Relaxed structures: P-6m2 GaSe(0001) on P4/nmm SnO(001)

6 cells of GaSe(0001) on 5 of SnO(001), with [1-210] along [100]; the film is strained by +1.0% and −2.8% in the plane and +0.7% along its normal. The learned potential PET-MAD placed the film on the substrate, for up to three pairs of terminations. DFT then relaxed up to 6 Å on each side of the interface, with the rest of the substrate held and the rest of the film rigid, and the same atoms of each slab alone.

The interface (48 Ga, 50 O, 48 Se and 50 Sn atoms), relaxed in r2SCAN+rVV10:
196
Lattice="3.7972 0 0 0 18.9861 0 0 0 69.12" pbc="T T F"
Sn 3.792 1.901 7.375
Sn 3.792 5.698 7.375
Sn 3.792 9.496 7.375
Sn 3.792 13.293 7.375
Sn 3.792 17.09 7.375
O 3.792 0.004 8.537
O 1.893 1.902 8.537
O 3.792 3.801 8.537
O 1.893 5.699 8.537
O 3.792 7.598 8.537
O 1.893 9.496 8.537
O 3.792 11.395 8.537
O 1.893 13.294 8.537
O 3.792 15.192 8.537
O 1.893 17.091 8.537
Sn 1.894 0.003 9.689
Sn 1.894 3.8 9.689
Sn 1.894 7.598 9.689
Sn 1.894 11.395 9.689
Sn 1.894 15.192 9.689
Sn 0 1.899 12.28
Sn 0 5.696 12.28
Sn 0 9.493 12.28
Sn 0 13.29 12.28
Sn 0 17.087 12.28
O 0 0 13.432
O 1.899 1.899 13.432
O 0 3.797 13.432
O 1.899 5.696 13.432
O 0 7.594 13.432
O 1.899 9.493 13.432
O 0 11.392 13.432
O 1.899 13.29 13.432
O 0 15.189 13.432
O 1.899 17.087 13.432
Sn 1.899 0 14.584
Sn 1.899 3.797 14.584
Sn 1.899 7.594 14.584
Sn 1.899 11.392 14.584
Sn 1.899 15.189 14.584
Sn 0 1.899 17.051
Sn 0 5.696 17.051
Sn 0 9.493 17.051
Sn 0 13.29 17.051
Sn 0 17.087 17.051
O 0 0 18.203
O 1.899 1.899 18.203
O 0 3.797 18.203
O 1.899 5.696 18.203
O 0 7.594 18.203
O 1.899 9.493 18.203
O 0 11.392 18.203
O 1.899 13.29 18.203
O 0 15.189 18.203
O 1.899 17.087 18.203
Sn 1.899 0 19.355
Sn 1.899 3.797 19.355
Sn 1.899 7.594 19.355
Sn 1.899 11.392 19.355
Sn 1.899 15.189 19.355
Sn 0 1.899 21.822
Sn 0 5.696 21.822
Sn 0 9.493 21.822
Sn 0 13.29 21.822
Sn 0 17.087 21.822
O 0 0 22.974
O 1.899 1.899 22.974
O 0 3.797 22.974
O 1.899 5.696 22.974
O 0 7.594 22.974
O 1.899 9.493 22.974
O 0 11.392 22.974
O 1.899 13.29 22.974
O 0 15.189 22.974
O 1.899 17.087 22.974
Sn 1.899 0 24.125
Sn 1.899 3.797 24.125
Sn 1.899 7.594 24.125
Sn 1.899 11.392 24.125
Sn 1.899 15.189 24.125
Sn 0.001 1.89 26.628
Sn 0.001 5.688 26.649
Sn 0.002 9.479 26.627
Sn 0.001 13.306 26.625
Sn 0.001 17.09 26.655
O 0.002 0.003 27.798
O 1.9 1.891 27.771
O 0.002 3.785 27.787
O 1.9 5.686 27.805
O 0.001 7.588 27.796
O 1.9 9.484 27.777
O 0.002 11.392 27.754
O 1.9 13.3 27.774
O 0.001 15.191 27.802
O 1.9 17.09 27.811
Sn 1.9 3.774 28.943
Sn 1.901 11.394 28.912
Sn 1.9 0.013 28.954
Sn 1.9 7.592 28.952
Sn 1.899 15.185 28.958
Se 0.005 1.728 32.736
Se 1.904 4.906 32.775
Se 0.005 8.063 32.768
Se 1.904 11.215 32.803
Se 0.005 14.37 32.757
Se 1.904 17.534 32.761
Ga 1.904 2.754 33.92
Ga 0.005 5.93 33.947
Ga 1.904 15.398 33.933
Ga 0.005 18.577 33.924
Ga 1.904 9.074 33.952
Ga 0.005 12.249 33.959
Ga 1.904 2.75 36.361
Ga 0.005 5.918 36.373
Ga 1.904 9.077 36.375
Ga 0.005 12.246 36.379
Ga 1.904 15.405 36.367
Ga 0.005 18.574 36.363
Se 0.005 1.723 37.541
Se 1.904 4.888 37.541
Se 0.005 8.052 37.541
Se 1.904 11.216 37.541
Se 0.005 14.381 37.541
Se 1.904 17.545 37.541
Se 1.908 2.768 40.834
Se 0.01 5.932 40.834
Se 1.908 9.097 40.834
Se 0.01 12.261 40.834
Se 1.908 15.425 40.834
Se 0.01 18.59 40.834
Ga 1.907 0.635 42.006
Ga 0.009 3.799 42.006
Ga 1.907 6.963 42.006
Ga 0.009 10.128 42.006
Ga 1.907 13.292 42.006
Ga 0.009 16.456 42.006
Ga 1.907 0.632 44.438
Ga 0.009 3.797 44.438
Ga 1.907 6.961 44.438
Ga 0.009 10.126 44.438
Ga 1.907 13.29 44.438
Ga 0.009 16.454 44.438
Se 1.907 2.766 45.61
Se 0.008 5.93 45.61
Se 1.907 9.094 45.61
Se 0.008 12.259 45.61
Se 1.907 15.423 45.61
Se 0.008 18.587 45.61
Se 0.007 1.726 48.902
Se 1.906 4.891 48.902
Se 0.007 8.055 48.902
Se 1.906 11.22 48.902
Se 0.007 14.384 48.902
Se 1.906 17.548 48.902
Ga 1.905 2.756 50.075
Ga 0.007 5.921 50.075
Ga 1.905 9.085 50.075
Ga 0.007 12.249 50.075
Ga 1.905 15.414 50.075
Ga 0.007 18.578 50.075
Ga 1.904 2.753 52.506
Ga 0.005 5.918 52.506
Ga 1.904 9.082 52.506
Ga 0.005 12.246 52.506
Ga 1.904 15.411 52.506
Ga 0.005 18.575 52.506
Se 0.005 1.723 53.678
Se 1.904 4.888 53.678
Se 0.005 8.052 53.678
Se 1.904 11.216 53.678
Se 0.005 14.381 53.678
Se 1.904 17.545 53.678
Se 1.908 2.768 56.971
Se 0.01 5.932 56.971
Se 1.908 9.097 56.971
Se 0.01 12.261 56.971
Se 1.908 15.425 56.971
Se 0.01 18.59 56.971
Ga 1.908 0.633 58.143
Ga 0.01 3.797 58.143
Ga 1.908 6.961 58.143
Ga 0.01 10.126 58.143
Ga 1.908 13.29 58.143
Ga 0.01 16.454 58.143
Ga 1.909 0.631 60.581
Ga 0.01 3.796 60.581
Ga 1.909 6.96 60.581
Ga 0.01 10.124 60.581
Ga 1.909 13.289 60.581
Ga 0.01 16.453 60.581
Se 1.91 2.767 61.755
Se 0.011 5.931 61.755
Se 1.91 9.095 61.755
Se 0.011 12.26 61.755
Se 1.91 15.424 61.755
Se 0.011 18.588 61.755

The strained slab of P-6m2 GaSe(0001) alone (48 Ga and 48 Se atoms), relaxed in r2SCAN+rVV10:
96
Lattice="3.7972 0 0 0 18.9861 0 0 0 43.2" pbc="T T F"
Se 0.005 1.723 7.102
Se 1.903 4.889 7.101
Se 0.006 8.051 7.101
Se 1.903 11.216 7.102
Se 0.005 14.381 7.1
Se 1.903 17.546 7.101
Ga 1.902 2.753 8.277
Ga 0.004 5.917 8.277
Ga 1.903 9.08 8.275
Ga 0.004 12.246 8.276
Ga 1.903 15.411 8.276
Ga 0.004 18.574 8.277
Ga 1.902 2.752 10.714
Ga 0.004 5.917 10.713
Ga 1.903 9.081 10.713
Ga 0.004 12.245 10.713
Ga 1.902 15.41 10.713
Ga 0.004 18.574 10.714
Se 0.004 1.724 11.886
Se 1.903 4.888 11.886
Se 0.004 8.053 11.886
Se 1.903 11.217 11.886
Se 0.004 14.381 11.886
Se 1.903 17.546 11.886
Se 1.907 2.769 15.178
Se 0.009 5.933 15.178
Se 1.907 9.097 15.178
Se 0.009 12.262 15.178
Se 1.907 15.426 15.178
Se 0.009 18.59 15.178
Ga 1.906 0.635 16.351
Ga 0.008 3.8 16.351
Ga 1.906 6.964 16.351
Ga 0.008 10.128 16.351
Ga 1.906 13.293 16.351
Ga 0.008 16.457 16.351
Ga 1.906 0.633 18.783
Ga 0.008 3.797 18.783
Ga 1.906 6.962 18.783
Ga 0.008 10.126 18.783
Ga 1.906 13.29 18.783
Ga 0.008 16.455 18.783
Se 1.906 2.766 19.954
Se 0.007 5.931 19.954
Se 1.906 9.095 19.954
Se 0.007 12.259 19.954
Se 1.906 15.424 19.954
Se 0.007 18.588 19.954
Se 0.006 1.727 23.247
Se 1.905 4.891 23.247
Se 0.006 8.056 23.247
Se 1.905 11.22 23.247
Se 0.006 14.385 23.247
Se 1.905 17.549 23.247
Ga 1.904 2.757 24.419
Ga 0.006 5.921 24.419
Ga 1.904 9.086 24.419
Ga 0.006 12.25 24.419
Ga 1.904 15.414 24.419
Ga 0.006 18.579 24.419
Ga 1.903 2.754 26.85
Ga 0.004 5.918 26.85
Ga 1.903 9.083 26.85
Ga 0.004 12.247 26.85
Ga 1.903 15.411 26.85
Ga 0.004 18.576 26.85
Se 0.004 1.724 28.023
Se 1.903 4.888 28.023
Se 0.004 8.053 28.023
Se 1.903 11.217 28.023
Se 0.004 14.381 28.023
Se 1.903 17.546 28.023
Se 1.907 2.769 31.316
Se 0.009 5.933 31.316
Se 1.907 9.097 31.316
Se 0.009 12.262 31.316
Se 1.907 15.426 31.316
Se 0.009 18.59 31.316
Ga 1.907 0.633 32.488
Ga 0.009 3.798 32.488
Ga 1.907 6.962 32.488
Ga 0.009 10.126 32.488
Ga 1.907 13.291 32.488
Ga 0.009 16.455 32.488
Ga 1.908 0.632 34.925
Ga 0.009 3.796 34.925
Ga 1.908 6.961 34.925
Ga 0.009 10.125 34.925
Ga 1.908 13.289 34.925
Ga 0.009 16.454 34.925
Se 1.909 2.767 36.1
Se 0.01 5.932 36.1
Se 1.909 9.096 36.1
Se 0.01 12.26 36.1
Se 1.909 15.425 36.1
Se 0.01 18.589 36.1

The interface (48 Ga, 50 O, 48 Se and 50 Sn atoms), relaxed in r2SCAN+rVV10:
196
Lattice="3.7972 0 0 0 18.9861 0 0 0 69.12" pbc="T T F"
Sn 3.792 1.901 7.375
Sn 3.792 5.698 7.375
Sn 3.792 9.496 7.375
Sn 3.792 13.293 7.375
Sn 3.792 17.09 7.375
O 3.792 0.004 8.537
O 1.893 1.902 8.537
O 3.792 3.801 8.537
O 1.893 5.699 8.537
O 3.792 7.598 8.537
O 1.893 9.496 8.537
O 3.792 11.395 8.537
O 1.893 13.294 8.537
O 3.792 15.192 8.537
O 1.893 17.091 8.537
Sn 1.894 0.003 9.69
Sn 1.894 3.8 9.69
Sn 1.894 7.598 9.69
Sn 1.894 11.395 9.69
Sn 1.894 15.192 9.69
Sn 0 1.899 12.281
Sn 0 5.696 12.281
Sn 0 9.493 12.281
Sn 0 13.29 12.281
Sn 0 17.087 12.281
O 0 0 13.433
O 1.899 1.899 13.433
O 0 3.797 13.433
O 1.899 5.696 13.433
O 0 7.594 13.433
O 1.899 9.493 13.433
O 0 11.392 13.433
O 1.899 13.29 13.433
O 0 15.189 13.433
O 1.899 17.087 13.433
Sn 1.899 0 14.584
Sn 1.899 3.797 14.584
Sn 1.899 7.594 14.584
Sn 1.899 11.392 14.584
Sn 1.899 15.189 14.584
Sn 0 1.899 17.052
Sn 0 5.696 17.052
Sn 0 9.493 17.052
Sn 0 13.29 17.052
Sn 0 17.087 17.052
O 0 0 18.203
O 1.899 1.899 18.203
O 0 3.797 18.203
O 1.899 5.696 18.203
O 0 7.594 18.203
O 1.899 9.493 18.203
O 0 11.392 18.203
O 1.899 13.29 18.203
O 0 15.189 18.203
O 1.899 17.087 18.203
Sn 1.899 0 19.355
Sn 1.899 3.797 19.355
Sn 1.899 7.594 19.355
Sn 1.899 11.392 19.355
Sn 1.899 15.189 19.355
Sn 0 1.899 21.823
Sn 0 5.696 21.823
Sn 0 9.493 21.823
Sn 0 13.29 21.823
Sn 0 17.087 21.823
O 0 0 22.974
O 1.899 1.899 22.974
O 0 3.797 22.974
O 1.899 5.696 22.974
O 0 7.594 22.974
O 1.899 9.493 22.974
O 0 11.392 22.974
O 1.899 13.29 22.974
O 0 15.189 22.974
O 1.899 17.087 22.974
Sn 1.899 0 24.126
Sn 1.899 3.797 24.126
Sn 1.899 7.594 24.126
Sn 1.899 11.392 24.126
Sn 1.899 15.189 24.126
Sn 0.002 1.91 26.627
Sn 0.004 9.476 26.627
Sn 0.002 13.3 26.632
Sn 0.001 17.092 26.644
Sn 0.005 5.693 26.661
O 0.001 0.011 27.779
O 1.9 1.908 27.771
O 0.004 3.794 27.804
O 1.904 5.694 27.817
O 0.005 7.592 27.806
O 1.902 9.48 27.773
O 0.002 11.387 27.759
O 1.9 13.296 27.784
O 0.003 15.193 27.797
O 1.9 17.094 27.798
Sn 1.899 0.021 28.935
Sn 1.9 11.382 28.916
Sn 1.903 3.785 28.959
Sn 1.904 7.599 28.961
Sn 1.902 15.192 28.952
Se 0.059 2.241 32.737
Se 1.959 5.42 32.757
Se 0.059 8.589 32.752
Se 1.959 11.753 32.799
Se 0.059 14.9 32.766
Se 1.959 18.053 32.776
Ga 0.06 0.112 33.934
Ga 1.958 3.273 33.916
Ga 0.06 6.451 33.929
Ga 1.958 9.604 33.939
Ga 1.957 15.92 33.944
Ga 0.06 12.779 33.961
Ga 0.06 0.113 36.367
Ga 1.958 3.275 36.358
Ga 0.06 6.443 36.365
Ga 1.958 9.603 36.369
Ga 0.06 12.772 36.379
Ga 1.958 15.931 36.371
Se 0.06 2.249 37.539
Se 1.958 5.413 37.539
Se 0.06 8.577 37.539
Se 1.958 11.742 37.539
Se 0.06 14.906 37.539
Se 1.958 18.07 37.539
Se 1.957 1.209 40.831
Se 0.059 4.374 40.831
Se 1.957 7.538 40.831
Se 0.059 10.702 40.831
Se 1.957 13.867 40.831
Se 0.059 17.031 40.831
Ga 0.058 2.239 42.004
Ga 1.957 5.404 42.004
Ga 0.058 8.568 42.004
Ga 1.957 11.732 42.004
Ga 0.058 14.897 42.004
Ga 1.957 18.061 42.004
Ga 0.057 2.236 44.435
Ga 1.955 5.4 44.435
Ga 0.057 8.565 44.435
Ga 1.955 11.729 44.435
Ga 0.057 14.893 44.435
Ga 1.955 18.058 44.435
Se 1.955 1.206 45.608
Se 0.056 4.37 45.608
Se 1.955 7.535 45.608
Se 0.056 10.699 45.608
Se 1.955 13.864 45.608
Se 0.056 17.028 45.608
Se 0.061 2.251 48.9
Se 1.959 5.415 48.9
Se 0.061 8.58 48.9
Se 1.959 11.744 48.9
Se 0.061 14.908 48.9
Se 1.959 18.073 48.9
Ga 0.06 0.118 50.073
Ga 1.959 3.282 50.073
Ga 0.06 6.446 50.073
Ga 1.959 9.611 50.073
Ga 0.06 12.775 50.073
Ga 1.959 15.939 50.073
Ga 0.06 0.115 52.505
Ga 1.958 3.28 52.505
Ga 0.06 6.444 52.505
Ga 1.958 9.608 52.505
Ga 0.06 12.773 52.505
Ga 1.958 15.937 52.505
Se 0.06 2.249 53.676
Se 1.958 5.413 53.676
Se 0.06 8.577 53.676
Se 1.958 11.742 53.676
Se 0.06 14.906 53.676
Se 1.958 18.07 53.676
Se 1.957 1.209 56.969
Se 0.059 4.374 56.969
Se 1.957 7.538 56.969
Se 0.059 10.702 56.969
Se 1.957 13.867 56.969
Se 0.059 17.031 56.969
Ga 0.059 2.238 58.141
Ga 1.958 5.402 58.141
Ga 0.059 8.567 58.141
Ga 1.958 11.731 58.141
Ga 0.059 14.895 58.141
Ga 1.958 18.06 58.141
Ga 0.059 2.238 60.578
Ga 1.958 5.403 60.578
Ga 0.059 8.567 60.578
Ga 1.958 11.732 60.578
Ga 0.059 14.896 60.578
Ga 1.958 18.06 60.578
Se 1.959 1.209 61.753
Se 0.06 4.374 61.753
Se 1.959 7.538 61.753
Se 0.06 10.702 61.753
Se 1.959 13.867 61.753
Se 0.06 17.031 61.753

The strained slab of P-6m2 GaSe(0001) alone (48 Ga and 48 Se atoms), relaxed in r2SCAN+rVV10:
96
Lattice="3.7972 0 0 0 18.9861 0 0 0 43.2" pbc="T T F"
Se 0.06 2.252 7.102
Se 1.96 5.417 7.1
Se 0.062 8.579 7.101
Se 1.959 11.743 7.101
Se 0.06 14.909 7.101
Se 1.96 18.073 7.101
Ga 0.06 0.116 8.276
Ga 1.957 3.281 8.277
Ga 0.061 6.444 8.276
Ga 1.96 9.609 8.276
Ga 0.06 12.773 8.276
Ga 1.958 15.938 8.276
Ga 0.06 0.116 10.714
Ga 1.959 3.281 10.714
Ga 0.06 6.445 10.713
Ga 1.959 9.609 10.714
Ga 0.06 12.774 10.713
Ga 1.959 15.938 10.713
Se 0.06 2.252 11.886
Se 1.959 5.416 11.886
Se 0.06 8.581 11.886
Se 1.959 11.745 11.886
Se 0.06 14.909 11.886
Se 1.959 18.074 11.886
Se 1.958 1.213 15.178
Se 0.059 4.377 15.178
Se 1.958 7.541 15.178
Se 0.059 10.706 15.178
Se 1.958 13.87 15.178
Se 0.059 17.034 15.178
Ga 0.059 2.242 16.351
Ga 1.957 5.407 16.351
Ga 0.059 8.571 16.351
Ga 1.957 11.736 16.351
Ga 0.059 14.9 16.351
Ga 1.957 18.064 16.351
Ga 0.057 2.239 18.782
Ga 1.956 5.404 18.782
Ga 0.057 8.568 18.782
Ga 1.956 11.732 18.782
Ga 0.057 14.897 18.782
Ga 1.956 18.061 18.782
Se 1.955 1.209 19.954
Se 0.057 4.374 19.954
Se 1.955 7.538 19.954
Se 0.057 10.702 19.954
Se 1.955 13.867 19.954
Se 0.057 17.031 19.954
Se 0.061 2.254 23.247
Se 1.96 5.418 23.247
Se 0.061 8.583 23.247
Se 1.96 11.747 23.247
Se 0.061 14.912 23.247
Se 1.96 18.076 23.247
Ga 0.06 0.121 24.42
Ga 1.959 3.285 24.42
Ga 0.06 6.45 24.42
Ga 1.959 9.614 24.42
Ga 0.06 12.778 24.42
Ga 1.959 15.943 24.42
Ga 0.06 0.119 26.851
Ga 1.959 3.283 26.851
Ga 0.06 6.447 26.851
Ga 1.959 9.612 26.851
Ga 0.06 12.776 26.851
Ga 1.959 15.94 26.851
Se 0.06 2.252 28.023
Se 1.959 5.416 28.023
Se 0.06 8.581 28.023
Se 1.959 11.745 28.023
Se 0.06 14.909 28.023
Se 1.959 18.074 28.023
Se 1.958 1.213 31.315
Se 0.059 4.377 31.315
Se 1.958 7.541 31.315
Se 0.059 10.706 31.315
Se 1.958 13.87 31.315
Se 0.059 17.034 31.315
Ga 0.06 2.241 32.487
Ga 1.958 5.406 32.487
Ga 0.06 8.57 32.487
Ga 1.958 11.734 32.487
Ga 0.06 14.899 32.487
Ga 1.958 18.063 32.487
Ga 0.06 2.242 34.925
Ga 1.958 5.406 34.925
Ga 0.06 8.57 34.925
Ga 1.958 11.735 34.925
Ga 0.06 14.899 34.925
Ga 1.958 18.064 34.925
Se 1.959 1.213 36.1
Se 0.06 4.377 36.1
Se 1.959 7.541 36.1
Se 0.06 10.706 36.1
Se 1.959 13.87 36.1
Se 0.06 17.034 36.1
